Relaxed structures: Fdd2 PtF4(010) on R-3c Al2O3(0001)

3 cells of PtF4(010) on 4 of Al2O3(0001), with [103] along [1-210]; the film is strained by +2.8% and −0.9% in the plane and +0.0% along its normal. The learned potential PET-MAD placed the film on the substrate, for up to three pairs of terminations. DFT then relaxed up to 6 Å on each side of the interface, with the rest of the substrate held and the rest of the film rigid, and the same atoms of each slab alone.

The interface (64 Al, 96 F, 96 O and 24 Pt atoms), relaxed in r2SCAN+rVV10:
280
Lattice="9.4981 0 0 -4.7491 8.2256 0 0 0 50.4" pbc="T T F"
Al 0.001 2.742 6.796
Al 4.75 2.742 6.796
Al -2.374 6.855 6.796
Al 2.375 6.855 6.796
O 3.249 0.062 6.988
O 7.999 0.062 6.988
O 0.804 1.268 6.988
O 5.553 1.268 6.988
O 3.071 2.781 6.988
O 7.82 2.781 6.988
O 0.875 4.175 6.988
O 5.624 4.175 6.988
O -1.571 5.381 6.988
O 3.178 5.381 6.988
O 0.697 6.894 6.988
O 5.446 6.894 6.988
Al 2.375 1.37 7.871
Al 7.124 1.37 7.871
Al 0 5.483 7.871
Al 4.749 5.483 7.871
Al 0 0 8.134
Al 4.749 0 8.134
Al -2.374 4.112 8.134
Al 2.375 4.112 8.134
O 1.637 0.089 9.135
O 6.386 0.089 9.135
O 3.853 1.371 9.136
O 8.602 1.371 9.136
O 1.634 2.649 9.134
O 6.383 2.649 9.134
O -0.737 4.202 9.135
O 4.012 4.202 9.135
O 1.478 5.484 9.136
O 6.227 5.484 9.136
O -0.74 6.762 9.134
O 4.009 6.762 9.134
Al 0 2.741 10.01
Al 4.749 2.741 10.01
Al -2.375 6.854 10.01
Al 2.375 6.854 10.01
Al 2.374 1.371 10.466
Al 7.123 1.371 10.466
Al 0 5.484 10.466
Al 4.749 5.484 10.466
O 0.727 1.482 11.312
O 5.476 1.482 11.312
O -1.454 2.742 11.312
O 3.295 2.742 11.312
O 0.727 4.001 11.312
O 5.476 4.001 11.312
O -1.647 5.595 11.312
O 3.102 5.595 11.312
O -3.829 6.855 11.312
O 0.92 6.855 11.312
O -1.647 8.114 11.312
O 3.102 8.114 11.312
Al 0 0 12.15
Al 4.749 0 12.15
Al -2.375 4.113 12.15
Al 2.375 4.113 12.15
Al 0 2.742 12.633
Al 4.749 2.742 12.633
Al -2.375 6.855 12.633
Al 2.374 6.855 12.633
O 1.454 0 13.471
O 6.203 0 13.471
O -0.727 1.26 13.471
O 4.022 1.26 13.471
O 1.647 2.853 13.471
O 6.396 2.853 13.471
O -0.92 4.113 13.471
O 3.829 4.113 13.471
O -3.102 5.372 13.471
O 1.647 5.372 13.471
O -0.727 6.966 13.471
O 4.022 6.966 13.471
Al 2.374 1.371 14.309
Al 7.124 1.371 14.309
Al 0 5.484 14.309
Al 4.749 5.484 14.309
Al 0 0 14.791
Al 4.749 0 14.791
Al -2.375 4.113 14.791
Al 2.375 4.113 14.791
O 3.102 0.111 15.63
O 7.851 0.111 15.63
O 0.92 1.371 15.63
O 5.669 1.371 15.63
O 3.102 2.631 15.63
O 7.851 2.631 15.63
O 0.727 4.224 15.63
O 5.476 4.224 15.63
O -1.454 5.484 15.63
O 3.295 5.484 15.63
O 0.727 6.743 15.63
O 5.476 6.743 15.63
Al 0 2.742 16.468
Al 4.749 2.742 16.468
Al -2.375 6.855 16.468
Al 2.374 6.855 16.468
Al 2.374 1.371 16.95
Al 7.124 1.371 16.95
Al 0 5.484 16.95
Al 4.749 5.484 16.95
O -0.727 1.482 17.788
O 4.022 1.482 17.788
O 1.454 2.742 17.788
O 6.203 2.742 17.788
O -0.727 4.001 17.788
O 4.022 4.001 17.788
O -3.102 5.595 17.788
O 1.647 5.595 17.788
O -0.92 6.855 17.788
O 3.829 6.855 17.788
O -3.102 8.114 17.788
O 1.647 8.114 17.788
Al 4.753 0 18.632
Al 2.375 4.116 18.636
Al 7.122 4.111 18.614
Al 4.747 8.224 18.629
Al 0.008 2.743 19.121
Al 4.745 2.741 19.115
Al -2.376 6.856 19.114
Al 2.371 6.855 19.116
O 8.034 0.017 19.943
O 5.496 1.266 19.95
O 7.85 2.824 19.945
O 5.656 4.122 19.932
O -1.629 5.377 19.929
O 3.11 5.376 19.944
O 5.476 6.955 19.941
O 3.277 0.018 19.959
O 0.762 1.264 19.971
O 3.091 2.841 19.961
O 0.905 4.139 19.963
O 0.715 6.952 19.961
Al 4.745 5.481 20.931
Al 2.374 1.378 21.022
Al 7.134 1.363 20.979
Al -0.015 5.503 20.976
Al 7.125 4.098 21.2
Al -4.712 8.216 21.243
Al 4.742 0.022 21.251
Al 2.349 4.142 21.261
O -0.789 4.201 22.041
O 6.275 5.444 22.029
O 3.999 6.803 22.025
O 1.629 0.013 22.133
O 6.337 0.066 22.077
O 8.661 1.321 22.098
O 3.904 1.385 22.074
O 1.619 2.714 22.112
O 6.404 2.702 22.092
O 3.964 4.199 22.069
O 1.502 5.501 22.142
O -0.837 6.846 22.05
Al -0.034 2.761 22.644
Al 4.766 2.775 22.658
Al 2.401 6.892 22.699
Al -2.438 6.759 22.897
F 5.638 6.606 24.177
F -0.367 2.952 24.349
F -1.482 5.922 24.291
F 4.759 2.93 24.408
F 2.743 7.153 24.419
F 4.788 0.18 24.467
F 2.484 1.455 24.767
Pt 4.414 7.314 25.535
Pt -0.973 4.443 25.552
Pt 4.138 1.481 25.678
F 5.983 1.538 26.507
F 1.295 4.269 26.489
F -3.468 7.352 26.621
F 3.613 0.107 26.822
F -1.054 3.023 26.752
F 5.865 4.599 26.897
F 8.314 0.098 27.016
F 3.577 2.915 26.98
F -1.25 5.753 26.992
F 1.332 7.057 27.115
F 1.248 1.633 27.156
Pt 6.585 0.412 27.998
Pt 1.842 3.207 27.972
Pt -2.978 6.01 27.972
F 2.54 4.926 28.825
F 4.868 6.317 28.821
F 4.998 0.784 28.934
F 7.269 2.137 28.856
F 0.262 3.55 28.922
F -2.177 7.576 28.938
F -2.242 4.843 29.405
F 0.19 0.801 29.534
F 2.541 2.129 29.502
F 4.955 3.559 29.508
F 0.191 6.298 29.537
F 2.563 7.611 29.513
Pt 1.828 0.441 30.371
Pt 6.577 3.183 30.371
Pt 1.828 5.925 30.371
F 3.661 0.114 31.193
F 5.975 1.642 31.248
F -1.088 2.855 31.193
F 1.226 4.384 31.248
F 3.661 5.597 31.193
F -3.523 7.126 31.248
F 8.354 0.265 31.901
F 1.289 1.489 31.95
F 3.605 3.007 31.901
F 6.038 4.231 31.95
F -1.144 5.749 31.901
F 1.289 6.973 31.95
Pt -0.547 1.812 32.772
Pt 4.202 4.554 32.772
Pt -0.547 7.296 32.772
F 4.865 0.811 33.596
F 7.333 2.19 33.641
F 0.116 3.553 33.596
F 2.584 4.932 33.641
F 4.865 6.295 33.596
F -2.166 7.674 33.641
F 0.122 0.81 34.345
F 2.588 2.19 34.294
F 4.871 3.552 34.345
F -2.161 4.932 34.294
F 0.122 6.294 34.345
F 2.588 7.674 34.294
Pt 4.203 1.812 35.168
Pt -0.547 4.554 35.168
Pt 4.202 7.296 35.168
F 3.6 0.271 36.045
F 6.035 1.485 35.99
F -1.149 3.013 36.045
F 1.287 4.226 35.99
F 3.6 5.755 36.045
F -3.463 6.968 35.99
F 8.413 0.118 36.747
F 1.231 1.637 36.697
F 3.664 2.86 36.747
F 5.98 4.378 36.697
F -1.085 5.602 36.747
F 1.231 7.12 36.697
Pt 6.577 0.441 37.569
Pt 1.827 3.183 37.569
Pt -2.922 5.925 37.569
F 4.926 0.839 38.36
F 7.236 2.178 38.434
F 0.177 3.581 38.36
F 2.487 4.92 38.434
F 4.926 6.323 38.36
F -2.262 7.661 38.434
F 2.45 2.148 39.155
F -2.299 4.889 39.155
F 2.45 7.631 39.155
F 0.087 0.631 39.482
F 4.836 3.373 39.482
F 0.087 6.114 39.482
Pt 1.894 0.445 40.041
Pt 6.643 3.187 40.041
Pt 1.894 5.929 40.041
F 3.832 0.195 40.5
F -0.917 2.937 40.5
F 3.832 5.679 40.5
F 6.322 1.503 40.983
F 1.573 4.245 40.983
F -3.176 6.987 40.983
F 1.514 1.556 41.594
F 6.263 4.298 41.594
F 1.514 7.039 41.594
Pt 4.99 0.345 42.15
Pt 0.241 3.087 42.15
Pt 4.99 5.829 42.15
F 3.904 1.723 42.769
F -0.845 4.465 42.769
F 3.904 7.207 42.769
F -0.786 1.724 42.908
F 3.964 4.466 42.908
F -0.786 7.208 42.908
F 6.174 0.555 43.584
F 1.425 3.297 43.584
F -3.324 6.038 43.584

The strained slab of Fdd2 PtF4(010) alone (96 F and 24 Pt atoms), relaxed in r2SCAN+rVV10:
120
Lattice="9.4981 0 0 -4.7491 8.2256 0 0 0 33.6" pbc="T T F"
F 1.579 0.674 7.348
F 6.325 3.413 7.351
F 1.576 6.162 7.358
F 3.945 2.091 7.693
F -0.809 4.84 7.692
F 3.943 7.578 7.69
F -0.574 2.006 8.358
F 4.175 4.745 8.361
F -0.577 7.492 8.371
Pt 0.33 0.412 8.711
Pt 5.078 3.152 8.716
Pt 0.326 5.897 8.718
F 6.163 1.394 9.075
F 1.408 4.137 9.077
F -3.339 6.88 9.077
F 1.633 1.406 9.935
F 6.383 4.145 9.94
F 1.636 6.889 9.936
F 8.543 0.122 10.244
F 3.79 2.86 10.246
F -0.959 5.602 10.249
Pt 6.641 0.435 10.717
Pt 1.888 3.178 10.717
Pt -2.862 5.92 10.716
F 4.862 0.676 11.319
F 0.109 3.412 11.319
F 4.857 6.161 11.313
F 7.187 2.185 11.554
F 2.438 4.927 11.553
F -2.312 7.668 11.553
F 0.186 0.838 12.333
F 2.484 2.204 12.345
F 4.934 3.58 12.334
F -2.267 4.943 12.342
F 0.186 6.321 12.331
F 2.487 7.686 12.346
Pt 1.827 0.456 13.142
Pt 6.576 3.198 13.142
Pt 1.826 5.94 13.142
F 3.659 0.129 13.964
F 5.973 1.657 14.019
F -1.09 2.871 13.964
F 1.224 4.399 14.019
F 3.659 5.612 13.964
F -3.525 7.141 14.019
F 8.353 0.281 14.672
F 1.288 1.504 14.721
F 3.604 3.022 14.672
F 6.037 4.246 14.721
F -1.145 5.764 14.672
F 1.288 6.988 14.721
Pt -0.549 1.827 15.543
Pt 4.201 4.569 15.543
Pt -0.549 7.311 15.543
F 4.864 0.826 16.366
F 7.331 2.205 16.412
F 0.115 3.568 16.366
F 2.582 4.947 16.412
F 4.864 6.31 16.366
F -2.167 7.689 16.412
F 0.12 0.825 17.116
F 2.586 2.205 17.065
F 4.869 3.567 17.116
F -2.163 4.947 17.065
F 0.12 6.309 17.116
F 2.586 7.689 17.065
Pt 4.201 1.827 17.939
Pt -0.548 4.569 17.939
Pt 4.201 7.311 17.939
F 3.599 0.286 18.816
F 6.034 1.5 18.761
F -1.15 3.028 18.816
F 1.285 4.242 18.761
F 3.599 5.77 18.816
F -3.464 6.983 18.761
F 8.412 0.134 19.517
F 1.229 1.652 19.468
F 3.662 2.875 19.517
F 5.978 4.393 19.468
F -1.087 5.617 19.517
F 1.229 7.135 19.468
Pt 6.575 0.456 20.339
Pt 1.826 3.198 20.339
Pt -2.923 5.94 20.339
F 4.924 0.854 21.13
F 0.175 3.596 21.13
F 4.924 6.338 21.13
F 7.235 2.193 21.205
F 2.486 4.935 21.205
F -2.263 7.676 21.205
F 2.448 2.163 21.926
F -2.301 4.905 21.926
F 2.448 7.646 21.926
F 0.086 0.646 22.252
F 4.835 3.388 22.252
F 0.086 6.13 22.252
Pt 1.893 0.46 22.812
Pt 6.642 3.202 22.812
Pt 1.893 5.944 22.812
F 3.83 0.21 23.27
F -0.919 2.952 23.27
F 3.83 5.694 23.27
F 6.321 1.518 23.754
F 1.572 4.26 23.754
F -3.177 7.002 23.754
F 1.513 1.571 24.365
F 6.262 4.313 24.365
F 1.513 7.054 24.365
Pt 4.989 0.36 24.921
Pt 0.24 3.102 24.921
Pt 4.989 5.844 24.921
F 3.902 1.738 25.54
F -0.847 4.48 25.54
F 3.902 7.222 25.54
F -0.787 1.739 25.679
F 3.962 4.481 25.679
F -0.787 7.223 25.679
F 6.173 0.57 26.355
F 1.423 3.312 26.355
F -3.326 6.054 26.355
